Relaxed point defects in CsSrSb (P4/nmm)

Each is one defect in a periodic cell, named by the atoms that it adds and removes. Nearby atoms may have rearranged, and its site needn't be the most stable one. Unless it was free, the lattice is the bulk crystal's, which may come from another functional.

Cs in place of one Sb atom (Cs17Sb15Sr16, charge +1, atomic moments summing to 0.1 μB), loosely relaxed in r2SCAN+rVV10:
48
Lattice="0 11.3443 -8.795 11.3443 0 -8.795 -11.3443 0 -8.795" pbc="T T T"
Cs -1.433 9.124 -23.12
Cs 1.533 7.069 -20.908
Sb -1.378 9.98 -19.464
Sb -1.398 4.304 -19.447
Sb -7.154 9.948 -19.318
Sb 4.398 9.943 -19.3
Sr -1.375 7.166 -17.753
Sr -4.234 9.979 -17.73
Sr 1.471 9.983 -17.721
Sr -1.306 1.507 -17.632
Sr -4.133 4.265 -17.56
Sr 4.285 7.087 -17.645
Sr 1.32 4.273 -17.545
Sr -9.915 9.918 -17.504
Sr 7.194 9.918 -17.54
Sb 7.134 6.99 -15.965
Sb -4.206 7.18 -15.972
Sb 1.453 7.192 -15.95
Cs -7.123 4.339 -14.371
Cs 4.465 4.445 -14.378
Cs 4.202 9.848 -14.385
Cs -1.37 10.003 -14.376
Cs -1.434 5.126 -14.279
Cs -6.801 9.672 -14.326
Cs -1.228 1.453 -13.392
Cs 2.22 1.386 -12.212
Cs -4.857 1.405 -12.084
Cs 7.175 1.427 -12.094
Cs 7.073 7.005 -12.081
Cs 1.541 7.15 -12.083
Cs -4.274 7.154 -12.044
Sb -1.387 4.188 -10.642
Sb -7.172 4.199 -10.477
Sb 4.403 4.227 -10.536
Sb -1.354 9.939 -10.509
Sr -1.383 1.404 -8.851
Sr -4.238 4.188 -8.925
Sr 1.481 4.18 -8.943
Sr -1.373 7.008 -8.947
Sr 4.291 7.08 -8.86
Sr -7.228 1.378 -8.666
Sr 4.379 1.42 -8.71
Sb 1.447 6.97 -7.173
Sb -4.268 1.411 -7.14
Sb 1.472 1.413 -7.135
Sb 7.211 1.413 -7.033
Cs -1.366 4.17 -5.648
Cs 1.417 1.422 -3.31

Cs in place of one Sb atom (Cs17Sb15Sr16, charge -1, atomic moments summing to 0.2 μB), relaxed in r2SCAN+rVV10:
48
Lattice="0 11.3443 -8.795 11.3443 0 -8.795 -11.3443 0 -8.795" pbc="T T T"
Cs -1.448 9.03 -23.057
Cs 1.487 6.897 -20.899
Sb -1.359 4.275 -19.452
Sb 4.425 9.935 -19.358
Sb -1.462 9.952 -19.438
Sb -7.187 9.963 -19.271
Sr 1.466 10.013 -17.846
Sr -1.357 7.124 -17.74
Sr 4.258 7.094 -17.684
Sr -4.295 9.974 -17.68
Sr 7.243 9.95 -17.567
Sr -1.281 1.418 -17.54
Sr -4.065 4.205 -17.521
Sr 1.365 4.196 -17.388
Sr -9.995 9.999 -17.369
Sb 7.121 7.03 -15.994
Sb -4.2 7.139 -15.964
Sb 1.456 7.296 -15.97
Cs -7.113 4.256 -14.407
Cs 4.212 9.932 -14.392
Cs -1.356 10.045 -14.441
Cs 4.465 4.754 -14.269
Cs -6.887 9.506 -14.336
Cs -1.322 5.243 -14.184
Cs -1.276 1.453 -13.406
Cs 2.446 1.4 -12.616
Cs 7.225 1.436 -12.091
Cs 7.14 6.989 -12.06
Cs -4.836 1.399 -11.982
Cs -4.254 7.139 -12.04
Cs 1.534 7.361 -12.042
Sb -1.476 4.2 -10.603
Sb -1.358 9.897 -10.629
Sb -7.186 4.226 -10.527
Sb 4.447 4.22 -10.523
Sr 1.469 4.152 -9.05
Sr -1.403 1.398 -8.88
Sr -4.314 4.177 -8.875
Sr -1.368 7.035 -8.947
Sr 4.278 7.068 -8.874
Sr 4.357 1.402 -8.784
Sr -7.3 1.441 -8.506
Sb 1.464 1.408 -7.183
Sb 1.444 6.894 -7.199
Sb -4.216 1.397 -7.12
Sb 7.101 1.381 -6.99
Cs -1.339 4.124 -5.695
Cs 1.432 1.429 -3.299

Sr in place of one Sb atom (Cs16Sb15Sr17, charge +1, atomic moments summing to 0.4 μB), relaxed in r2SCAN+rVV10:
48
Lattice="0 11.3443 -8.795 11.3443 0 -8.795 -11.3443 0 -8.795" pbc="T T T"
Cs -1.692 9.652 -23.077
Cs 1.415 7.269 -20.909
Sb -1.506 4.344 -19.486
Sb -6.996 9.837 -19.487
Sb -1.38 9.962 -19.27
Sb 4.225 9.956 -19.26
Sr 1.341 4.292 -17.842
Sr -1.428 7.09 -17.628
Sr 4.242 7.076 -17.623
Sr -4.251 9.916 -17.627
Sr 7.102 9.937 -17.623
Sr 1.418 9.857 -17.479
Sb 1.412 6.965 -15.894
Sb -4.253 7.091 -15.879
Sb 7.09 7.089 -15.905
Sr 1.415 1.403 -15.064
Cs -7.044 4.297 -14.354
Cs -1.458 9.882 -14.356
Cs 4.287 9.891 -14.41
Cs -1.692 4.528 -14.272
Cs 4.523 4.52 -14.285
Cs -6.813 9.652 -14.272
Cs -4.069 1.408 -12.115
Cs 6.909 1.422 -12.116
Cs 1.425 6.901 -12.118
Cs 7.089 7.087 -12.052
Cs -4.254 7.09 -12.004
Cs 1.419 1.424 -11.345
Sb -7.076 4.269 -10.588
Sb -1.437 9.911 -10.593
Sb -1.387 4.226 -10.463
Sb 4.22 4.221 -10.473
Sr -7.046 1.34 -9.052
Sr 9.881 1.493 -9.056
Sr 1.494 9.883 -9.065
Sr -4.267 4.243 -8.83
Sr 7.092 4.266 -8.832
Sr -1.408 7.106 -8.828
Sr 4.266 7.094 -8.831
Sr -1.486 1.418 -8.682
Sr 4.325 1.42 -8.684
Sr 1.42 4.328 -8.68
Sb -4.377 1.413 -7.099
Sb 1.42 1.421 -7.117
Sb 7.216 1.424 -7.098
Sb 1.424 7.223 -7.099
Cs -1.455 4.291 -5.615
Cs 1.419 1.424 -3.422

Sr in place of one Sb atom (Cs16Sb15Sr17, charge +3), loosely relaxed in r2SCAN+rVV10:
48
Lattice="0 11.3443 -8.795 11.3443 0 -8.795 -11.3443 0 -8.795" pbc="T T T"
Cs -1.728 9.613 -23.059
Cs 1.416 7.384 -20.919
Sb -1.476 4.318 -19.439
Sb -7.027 9.869 -19.438
Sb -1.373 9.97 -19.251
Sb 4.216 9.968 -19.247
Sr 1.417 4.447 -18.021
Sr -1.436 7.099 -17.613
Sr 4.273 7.096 -17.604
Sr -4.244 9.908 -17.614
Sr 7.084 9.908 -17.601
Sr 1.419 9.843 -17.439
Sb 1.417 6.885 -15.88
Sb -4.252 7.092 -15.87
Sb 7.089 7.088 -15.859
Sr 1.382 1.397 -15.069
Cs 4.286 9.889 -14.353
Cs -7.042 4.3 -14.346
Cs -1.736 4.574 -14.257
Cs 4.554 4.555 -14.269
Cs -6.773 9.612 -14.26
Cs -1.461 9.883 -14.35
Cs -3.96 1.411 -12.122
Cs 6.792 1.423 -12.127
Cs 1.424 6.79 -12.125
Cs -4.255 7.091 -12
Cs 7.089 7.087 -12.014
Cs 1.426 1.422 -11.311
Sb -7.028 4.314 -10.632
Sb -1.483 9.86 -10.634
Sb -1.373 4.213 -10.455
Sb 4.215 4.213 -10.451
Sr -6.898 1.417 -9.22
Sr 9.727 1.419 -9.241
Sr 1.42 9.729 -9.238
Sr -4.245 4.271 -8.81
Sr 7.087 4.275 -8.816
Sr -1.436 7.081 -8.808
Sr 4.275 7.086 -8.816
Sr -1.498 1.418 -8.644
Sr 4.343 1.419 -8.64
Sr 1.421 4.341 -8.64
Sb -4.454 1.416 -7.086
Sb 1.422 1.419 -7.102
Sb 7.304 1.42 -7.083
Sb 1.419 7.302 -7.085
Cs -1.454 4.29 -5.56
Cs 1.422 1.423 -3.445

Sr in place of one Sb atom (Cs16Sb15Sr17, charge -1, atomic moments summing to 0.8 μB), relaxed in r2SCAN+rVV10:
48
Lattice="0 11.3443 -8.795 11.3443 0 -8.795 -11.3443 0 -8.795" pbc="T T T"
Cs -1.67 9.674 -23.055
Cs 1.414 7.191 -20.895
Sb -1.467 4.303 -19.477
Sb -7.04 9.875 -19.479
Sb -1.411 9.934 -19.254
Sb 4.24 9.94 -19.258
Sr 1.419 4.254 -17.713
Sr -1.405 7.053 -17.632
Sr 4.239 7.056 -17.635
Sr -4.291 9.939 -17.632
Sr 7.125 9.942 -17.635
Sr 1.416 9.884 -17.52
Sb -4.254 7.09 -15.921
Sb 1.421 7.063 -15.889
Sb 7.09 7.09 -15.925
Sr 1.425 1.415 -15.214
Cs -7.053 4.289 -14.416
Cs -1.454 9.89 -14.415
Cs 4.271 9.91 -14.419
Cs -1.668 4.503 -14.256
Cs 4.505 4.511 -14.259
Cs -6.84 9.676 -14.257
Cs -4.151 1.411 -12.1
Cs 6.991 1.423 -12.1
Cs 1.424 6.986 -12.101
Cs 7.093 7.09 -12.052
Cs -4.255 7.091 -12.037
Cs 1.414 1.42 -11.387
Sb -7.042 4.303 -10.684
Sb -1.466 9.879 -10.682
Sb -1.404 4.24 -10.461
Sb 4.246 4.247 -10.459
Sr -7.089 1.417 -8.921
Sr 9.928 1.418 -8.915
Sr 1.42 9.925 -8.92
Sr -4.289 4.238 -8.839
Sr 7.127 4.241 -8.837
Sr -1.403 7.125 -8.839
Sr 4.241 7.127 -8.837
Sr -1.461 1.415 -8.722
Sr 4.296 1.42 -8.724
Sr 1.421 4.296 -8.723
Sb -4.282 1.419 -7.092
Sb 1.418 1.418 -7.104
Sb 7.118 1.416 -7.093
Sb 1.417 7.118 -7.093
Cs -1.435 4.271 -5.623
Cs 1.42 1.416 -3.36

Sr in place of one Sb atom (Cs16Sb15Sr17, charge -3, atomic moments summing to 0.4 μB), loosely relaxed in r2SCAN+rVV10:
48
Lattice="0 11.3443 -8.795 11.3443 0 -8.795 -11.3443 0 -8.795" pbc="T T T"
Cs -1.685 9.646 -22.946
Cs 1.428 7.251 -20.89
Sb -1.5 4.319 -19.527
Sb -7.027 9.845 -19.528
Sb -1.436 9.91 -19.193
Sb 4.292 9.908 -19.194
Sr 1.372 4.15 -17.693
Sr -4.177 4.22 -17.582
Sr -1.397 7.021 -17.619
Sr 4.228 7.032 -17.609
Sr -7.124 7.167 -17.583
Sr -4.325 9.948 -17.62
Sr 1.43 9.898 -17.559
Sr 7.157 9.937 -17.591
Sb -4.254 7.091 -15.906
Sb 1.421 7.082 -15.902
Sb 7.07 7.07 -15.883
Sr 1.281 1.276 -15.033
Cs -1.455 9.895 -14.49
Cs 4.26 9.92 -14.46
Cs -7.05 4.296 -14.426
Cs 4.41 4.429 -14.235
Cs -1.617 4.501 -14.199
Cs -6.854 9.718 -14.197
Cs -4.089 1.427 -12.097
Cs 6.957 1.408 -12.105
Cs 1.405 6.965 -12.107
Cs 7.028 7.024 -12.022
Cs -4.262 7.084 -12.03
Cs 1.457 1.459 -11.447
Sb -1.509 9.834 -10.767
Sb -7.053 4.291 -10.676
Sb -1.441 4.292 -10.399
Sb 4.285 4.285 -10.411
Sr 9.966 1.394 -8.976
Sr 1.394 9.964 -8.976
Sr -7.196 1.372 -8.894
Sr -1.448 1.431 -8.761
Sr -4.315 4.227 -8.811
Sr 1.413 4.292 -8.751
Sr -1.409 7.155 -8.797
Sr 4.292 1.415 -8.746
Sb -4.264 1.419 -7.105
Sb 1.419 1.42 -7.128
Sb 7.089 1.402 -7.084
Sb 1.402 7.085 -7.083
Cs -1.423 4.254 -5.663
Cs 1.45 1.436 -3.383

Sr in place of one Sb atom (Cs16Sb15Sr17, charge +2, atomic moments summing to 0.2 μB), loosely relaxed in r2SCAN+rVV10:
48
Lattice="0 11.3443 -8.795 11.3443 0 -8.795 -11.3443 0 -8.795" pbc="T T T"
Cs -1.716 9.627 -23.058
Cs 1.415 7.348 -20.916
Sb -1.475 4.321 -19.447
Sb -7.025 9.871 -19.445
Sb -1.38 9.962 -19.252
Sb 4.222 9.962 -19.244
Sr 1.415 4.341 -17.957
Sr -1.425 7.088 -17.619
Sr 4.261 7.085 -17.611
Sr -4.256 9.919 -17.62
Sr 7.096 9.917 -17.61
Sr 1.418 9.846 -17.453
Sb 1.419 6.902 -15.896
Sb -4.252 7.093 -15.88
Sb 7.09 7.086 -15.874
Sr 1.379 1.396 -14.989
Cs -7.04 4.304 -14.367
Cs -1.462 9.881 -14.373
Cs 4.287 9.886 -14.373
Cs 4.534 4.533 -14.268
Cs -6.787 9.63 -14.251
Cs -1.72 4.562 -14.249
Cs -3.997 1.41 -12.12
Cs 6.826 1.423 -12.126
Cs 1.425 6.824 -12.124
Cs -4.255 7.092 -12.001
Cs 7.086 7.084 -12.022
Cs 1.43 1.424 -11.31
Sb -7.031 4.312 -10.639
Sb -1.483 9.86 -10.646
Sb -1.38 4.22 -10.452
Sb 4.223 4.222 -10.45
Sr -7.005 1.416 -9.154
Sr 9.832 1.42 -9.189
Sr 1.42 9.834 -9.183
Sr -4.257 4.259 -8.819
Sr 7.1 4.265 -8.822
Sr -1.425 7.093 -8.816
Sr 4.265 7.1 -8.822
Sr -1.494 1.417 -8.658
Sr 4.343 1.421 -8.652
Sr 1.422 4.339 -8.654
Sb -4.437 1.418 -7.103
Sb 1.424 1.42 -7.11
Sb 7.292 1.418 -7.1
Sb 1.418 7.288 -7.102
Cs -1.457 4.288 -5.578
Cs 1.427 1.424 -3.454

Sr in place of one Sb atom (Cs16Sb15Sr17, charge -2, atomic moments summing to 0.3 μB), loosely relaxed in r2SCAN+rVV10:
48
Lattice="0 11.3443 -8.795 11.3443 0 -8.795 -11.3443 0 -8.795" pbc="T T T"
Cs -1.675 9.697 -23.028
Cs 1.434 7.215 -20.886
Sb -1.464 4.294 -19.451
Sb -7.028 9.865 -19.521
Sb -1.418 9.924 -19.246
Sb 4.251 9.901 -19.205
Sr 1.438 4.228 -17.716
Sr -1.41 7.05 -17.63
Sr 4.241 7.033 -17.598
Sr -7.102 7.153 -17.61
Sr -4.299 9.935 -17.631
Sr 1.415 9.894 -17.552
Sr 7.122 9.931 -17.618
Sb -4.252 7.095 -15.911
Sb 1.405 7.07 -15.902
Sb 7.087 7.086 -15.895
Sr 1.549 1.376 -15.085
Cs -7.079 4.28 -14.465
Cs 4.255 9.924 -14.481
Cs -1.448 9.922 -14.448
Cs -1.639 4.475 -14.255
Cs 4.504 4.453 -14.209
Cs -6.811 9.666 -14.195
Cs -4.132 1.42 -12.124
Cs 6.869 1.403 -12.122
Cs 1.429 6.99 -12.109
Cs -4.256 7.089 -12.018
Cs 7.072 7.091 -12.035
Cs 1.375 1.458 -11.43
Sb -7.036 4.306 -10.702
Sb -1.46 9.882 -10.669
Sb -1.432 4.28 -10.447
Sb 4.244 4.277 -10.428
Sr -7.081 1.405 -8.946
Sr 9.946 1.411 -8.894
Sr 1.445 9.952 -8.924
Sr -1.445 1.431 -8.781
Sr 4.274 1.418 -8.776
Sr 7.124 4.248 -8.834
Sr -4.291 4.25 -8.825
Sr 1.404 4.299 -8.757
Sr -1.414 7.13 -8.815
Sb -4.242 1.418 -7.129
Sb 1.413 1.425 -7.139
Sb 7.089 1.419 -7.119
Sb 1.413 7.109 -7.102
Cs -1.433 4.254 -5.627
Cs 1.416 1.42 -3.37

Sr in place of one Sb atom (Cs16Sb15Sr17, charge -4, atomic moments summing to 0.3 μB), relaxed in r2SCAN+rVV10:
48
Lattice="0 11.3443 -8.795 11.3443 0 -8.795 -11.3443 0 -8.795" pbc="T T T"
Cs -1.696 9.631 -22.909
Cs 1.427 7.254 -20.897
Sb -1.499 4.316 -19.529
Sb -7.031 9.846 -19.53
Sb -1.463 9.885 -19.164
Sb 4.302 9.888 -19.185
Sr 1.39 4.156 -17.689
Sr -4.163 4.221 -17.557
Sr -1.399 7.009 -17.602
Sr 4.225 7.011 -17.602
Sr -7.124 7.18 -17.557
Sr -4.339 9.947 -17.603
Sr 1.423 9.909 -17.59
Sr 7.171 9.936 -17.595
Sb -4.253 7.093 -15.884
Sb 1.418 7.11 -15.914
Sb 7.072 7.072 -15.892
Sr 1.332 1.328 -15.006
Cs -7.044 4.303 -14.451
Cs -1.461 9.889 -14.51
Cs 4.248 9.93 -14.473
Cs 4.403 4.424 -14.168
Cs -1.573 4.456 -14.178
Cs -6.896 9.763 -14.174
Cs -4.086 1.425 -12.104
Cs 6.92 1.416 -12.127
Cs 1.409 6.932 -12.126
Cs 7.026 7.022 -12.022
Cs -4.263 7.085 -12.04
Cs 1.441 1.442 -11.452
Sb -1.507 9.835 -10.791
Sb -7.049 4.295 -10.713
Sb -1.459 4.299 -10.393
Sb 4.312 4.312 -10.363
Sr 9.979 1.385 -8.966
Sr 1.384 9.977 -8.966
Sr -7.188 1.39 -8.89
Sr -1.437 1.423 -8.791
Sr 4.284 1.42 -8.776
Sr -4.335 4.224 -8.805
Sr 1.419 4.281 -8.782
Sr -1.412 7.167 -8.802
Sb -4.235 1.418 -7.117
Sb 1.421 1.421 -7.138
Sb 7.071 1.395 -7.092
Sb 1.392 7.066 -7.094
Cs -1.412 4.241 -5.676
Cs 1.452 1.436 -3.4

Sr in place of one Cs atom (Cs15Sb16Sr17, charge +1), relaxed in r2SCAN+rVV10:
48
Lattice="0 11.3443 -8.795 11.3443 0 -8.795 -11.3443 0 -8.795" pbc="T T T"
Cs -1.541 9.722 -23.228
Cs 1.497 7.093 -20.868
Sb -1.28 10.147 -19.451
Sb 4.239 9.907 -19.36
Sb -1.384 4.235 -19.265
Sb -7.149 9.988 -19.263
Sr -1.385 7.173 -17.725
Sr -4.237 9.995 -17.676
Sr -7.098 7.123 -17.579
Sr 4.244 7.058 -17.581
Sr 1.47 9.949 -17.588
Sr 7.082 9.912 -17.612
Sr -1.433 1.418 -17.484
Sr 1.39 4.245 -17.471
Sr -9.955 9.936 -17.472
Sb 7.142 7.016 -15.968
Sb -4.2 7.165 -15.965
Sb 1.385 7.133 -15.885
Sb 1.337 1.418 -15.477
Cs -1.539 4.458 -14.435
Cs -7.108 4.188 -14.322
Cs 4.242 4.195 -14.32
Cs -1.404 9.88 -14.28
Cs -7.103 9.987 -14.325
Cs 4.231 9.999 -14.322
Cs -4.275 1.417 -12.096
Cs 6.978 7.031 -12.131
Cs 1.497 7.085 -12.074
Cs -4.363 7.154 -12.126
Sr 0.798 1.412 -12.033
Cs 7.117 1.418 -12.041
Sb -1.282 4.037 -10.654
Sb 4.24 4.276 -10.564
Sb -7.15 4.193 -10.469
Sb -1.387 9.945 -10.468
Sr 4.256 1.42 -8.897
Sr -4.239 4.186 -8.882
Sr -1.385 7.008 -8.929
Sr 1.471 4.232 -8.794
Sr 7.083 4.27 -8.818
Sr -7.152 1.419 -8.666
Sr -1.409 1.418 -8.618
Sb 1.48 1.419 -7.067
Sb 7.038 1.419 -7.099
Sb 1.385 7.049 -7.09
Sb -4.275 1.419 -7.046
Cs -1.403 4.301 -5.485
Cs 1.398 1.418 -3.255

Cs in place of one Sr atom (Cs39Sb38Sr37, charge -1), relaxed in r2SCAN+rVV10:
114
Lattice="-11.3443 11.3443 -8.795 0 -17.0164 -8.795 -5.6721 -5.6721 17.5901" pbc="T T T"
Cs -9.921 1.408 -12.06
Cs -9.958 -4.257 -11.982
Sb -12.764 -7.095 -10.501
Sb -7.086 -7.097 -10.525
Sr -1.468 -15.598 -8.79
Sr -4.262 -12.761 -8.794
Sr -7.089 -9.926 -8.795
Sr -9.918 -7.098 -8.795
Sr -4.255 -7.097 -8.789
Sr -7.089 -4.258 -8.802
Sr -12.768 -4.25 -8.795
Sr -9.922 -1.416 -8.796
Sr -12.745 1.417 -8.804
Sr -9.924 4.247 -8.798
Sb -9.919 -9.928 -7.064
Sb -4.256 -9.927 -7.067
Sb -9.921 -4.255 -7.088
Sb -4.256 -4.253 -7.068
Sb -9.92 1.416 -7.059
Sb -9.93 7.09 -7.071
Cs -12.765 -7.058 -5.609
Cs -7.103 -12.771 -5.532
Cs -1.415 -12.78 -5.537
Cs -7.104 -7.088 -5.531
Cs -12.767 -1.437 -5.54
Cs -7.098 -1.429 -5.536
Cs -12.764 4.253 -5.55
Cs -7.09 4.265 -5.546
Cs -4.236 -15.592 -3.253
Cs -4.258 -9.932 -3.253
Cs -9.944 -4.256 -3.254
Cs -4.244 1.415 -3.25
Cs -9.93 7.105 -3.263
Cs -15.524 -9.928 -3.233
Cs -10.003 -9.923 -3.233
Cs -4.254 -4.255 -3.24
Cs -9.938 1.415 -3.249
Sb -12.761 -6.824 -1.886
Sb -7.095 -12.761 -1.727
Sb -1.413 -12.764 -1.717
Sb -7.093 -7.088 -1.725
Sb -1.416 -7.089 -1.728
Sb -12.763 -1.359 -1.728
Sb -7.088 -1.425 -1.73
Sb -1.414 -1.419 -1.725
Sb -12.764 4.266 -1.723
Sb -7.092 4.26 -1.739
Sr -4.261 -18.434 0.003
Sr -7.1 -15.586 -0.007
Sr -4.248 -12.761 0
Sr -9.973 -12.719 -0.003
Cs -12.766 -9.93 -0.011
Sr -7.042 -9.926 0.005
Sr -15.553 -7.134 -0.003
Sr -9.973 -7.135 0.002
Sr -4.246 -7.089 0
Sr -7.102 -4.267 0
Sr -12.763 -4.201 -0.004
Sr -1.408 -4.244 -0.003
Sr -9.927 -1.412 -0.005
Sr -4.26 -1.421 0.002
Sr -12.767 1.432 0.006
Sr -7.109 1.418 -0.019
Sr -9.922 4.26 -0.004
Sr -12.762 7.092 0.012
Sb -9.922 -15.597 1.722
Sb -4.258 -15.597 1.707
Sb -4.196 -9.925 1.725
Sb -15.599 -4.257 1.724
Sb -9.926 -4.256 1.722
Sb -4.254 -4.256 1.717
Sb -15.605 1.422 1.719
Sb -9.929 1.424 1.714
Sb -4.316 1.418 1.722
Sb -15.857 -9.925 1.884
Sb -9.669 -9.929 1.883
Cs -12.754 -12.682 3.232
Cs -12.772 -7.172 3.23
Cs -12.765 4.225 3.19
Cs -7.08 -18.423 3.257
Cs -7.086 -12.754 3.259
Cs -7.094 -7.107 3.257
Cs -12.763 -1.405 3.259
Cs -7.101 -1.411 3.25
Cs -1.415 -1.399 3.256
Cs -9.917 -15.591 5.533
Cs -4.241 -15.591 5.53
Cs -4.27 -9.93 5.538
Cs -9.934 -4.267 5.53
Cs -4.251 -4.251 5.534
Cs -15.582 1.42 5.537
Cs -9.942 1.42 5.536
Cs -9.897 -9.925 5.602
Sb -12.765 3.99 6.91
Sb -7.089 -18.431 7.068
Sb -7.094 -12.765 7.089
Sb -12.758 -7.095 7.066
Sb -7.091 -7.086 7.083
Sb -12.762 -1.479 7.071
Sb -7.088 -1.421 7.07
Sr -7.079 -15.611 8.799
Sr -4.255 -12.755 8.794
Sr -7.086 -9.926 8.798
Sr -9.925 -7.085 8.8
Sr -4.261 -7.087 8.797
Sr -12.759 -4.273 8.808
Sr -7.09 -4.253 8.8
Sr -9.925 -1.426 8.793
Sr -12.762 1.366 8.791
Sr -15.553 4.298 8.797
Sb -9.921 -4.255 10.534
Sb -4.259 -4.256 10.525
Cs -7.077 -12.76 12.046
Cs -7.076 -7.094 12.056

One Cs vacancy (Cs37Sb38Sr38, charge -1), relaxed in r2SCAN+rVV10:
113
Lattice="-11.3443 11.3443 -8.795 0 -17.0164 -8.795 -5.6721 -5.6721 17.5901" pbc="T T T"
Cs -9.928 1.44 -12.036
Sb -12.841 -7.176 -10.5
Sb -7.007 -7.172 -10.502
Sr -9.922 -7.058 -8.945
Sr -12.728 -4.251 -8.949
Sr -7.126 -4.255 -8.947
Sr -9.928 -1.448 -8.943
Sr -1.419 -15.598 -8.849
Sr -4.23 -12.765 -8.778
Sr -7.069 -9.951 -8.773
Sr -4.231 -7.115 -8.773
Sr -9.931 4.258 -8.787
Sb -9.924 -9.898 -7.11
Sb -9.927 -4.254 -7.125
Sb -4.288 -4.261 -7.109
Sb -9.929 1.39 -7.098
Sb -9.929 7.103 -7.069
Sb -4.232 -9.948 -7.047
Cs -12.724 -7.054 -5.601
Cs -7.119 -7.061 -5.585
Cs -12.727 -1.455 -5.588
Cs -7.13 -1.454 -5.588
Cs -7.066 -12.765 -5.536
Cs -12.781 4.277 -5.537
Cs -7.081 4.278 -5.533
Cs -1.204 -12.971 -5.448
Cs -4.232 -9.95 -3.25
Cs -15.593 -9.917 -3.262
Cs -9.915 -9.912 -3.276
Cs -9.927 -4.259 -3.265
Cs -4.262 -4.251 -3.267
Cs -9.922 1.404 -3.27
Cs -4.271 1.41 -3.253
Cs -4.271 -15.595 -3.247
Cs -9.924 7.077 -3.241
Sb -12.747 -12.776 -1.758
Sb -12.745 -7.068 -1.772
Sb -1.435 -1.433 -1.754
Sb -7.115 -12.752 -1.72
Sb -1.503 -12.672 -1.699
Sb -7.112 -7.083 -1.744
Sb -1.42 -7.064 -1.716
Sb -12.757 -1.43 -1.738
Sb -7.079 -1.415 -1.74
Sb -12.757 4.231 -1.723
Sb -7.075 4.236 -1.721
Sr -12.754 -9.921 -0.066
Sr -15.592 -7.084 -0.059
Sr -4.273 -18.449 0.026
Sr -7.082 -15.591 -0.006
Sr -9.945 -12.763 0.022
Sr -4.282 -12.736 0.028
Sr -7.112 -9.91 -0.007
Sr -1.439 -9.896 0.032
Sr -9.942 -7.075 0.014
Sr -4.273 -7.081 -0.018
Sr -12.749 -4.267 0.009
Sr -7.096 -4.252 -0.019
Sr -1.431 -4.235 0.026
Sr -15.588 -1.433 -0.004
Sr -9.919 -1.417 -0.018
Sr -4.244 -1.427 0.014
Sr -12.76 1.401 -0.004
Sr -7.079 1.411 0.001
Sr -9.915 4.255 -0.006
Sr -12.775 7.063 0.02
Sb -15.592 -9.928 1.605
Sb -9.913 -15.602 1.724
Sb -4.219 -15.594 1.689
Sb -9.948 -9.917 1.722
Sb -4.293 -9.89 1.747
Sb -15.583 -4.268 1.723
Sb -4.275 -4.262 1.723
Sb -9.917 -4.236 1.72
Sb -15.596 1.4 1.722
Sb -9.922 1.414 1.72
Sb -4.238 1.41 1.722
Cs -7.102 -18.429 3.245
Cs -12.761 4.245 3.239
Cs -7.117 -12.758 3.261
Cs -12.977 -12.542 3.347
Cs -12.978 -7.303 3.348
Cs -7.103 -7.073 3.259
Cs -12.748 -1.441 3.259
Cs -7.079 -1.434 3.256
Cs -1.209 -1.201 3.346
Cs -9.951 -15.572 5.543
Cs -4.239 -15.588 5.521
Cs -9.908 -9.923 5.548
Cs -9.959 -4.287 5.539
Cs -4.222 -4.224 5.536
Cs -15.598 1.409 5.543
Cs -4.244 -9.94 5.551
Cs -9.93 1.422 5.552
Sb -7.096 -18.423 7.038
Sb -7.073 -12.779 7.076
Sb -7.082 -7.1 7.073
Sb -12.682 -7.005 7.09
Sb -12.771 -1.391 7.078
Sb -7.094 -1.412 7.063
Sr -15.598 4.246 8.739
Sr -7.083 -15.622 8.814
Sr -7.094 -9.94 8.794
Sr -9.908 -7.075 8.824
Sr -4.254 -7.107 8.79
Sr -7.093 -4.254 8.78
Sr -12.752 -4.227 8.819
Sr -9.925 -1.409 8.785
Sr -12.755 1.441 8.822
Sb -4.275 -4.286 10.531
Sb -9.909 -4.226 10.536
Cs -7.086 -7.09 12.035
Cs -7.09 -12.787 12.056
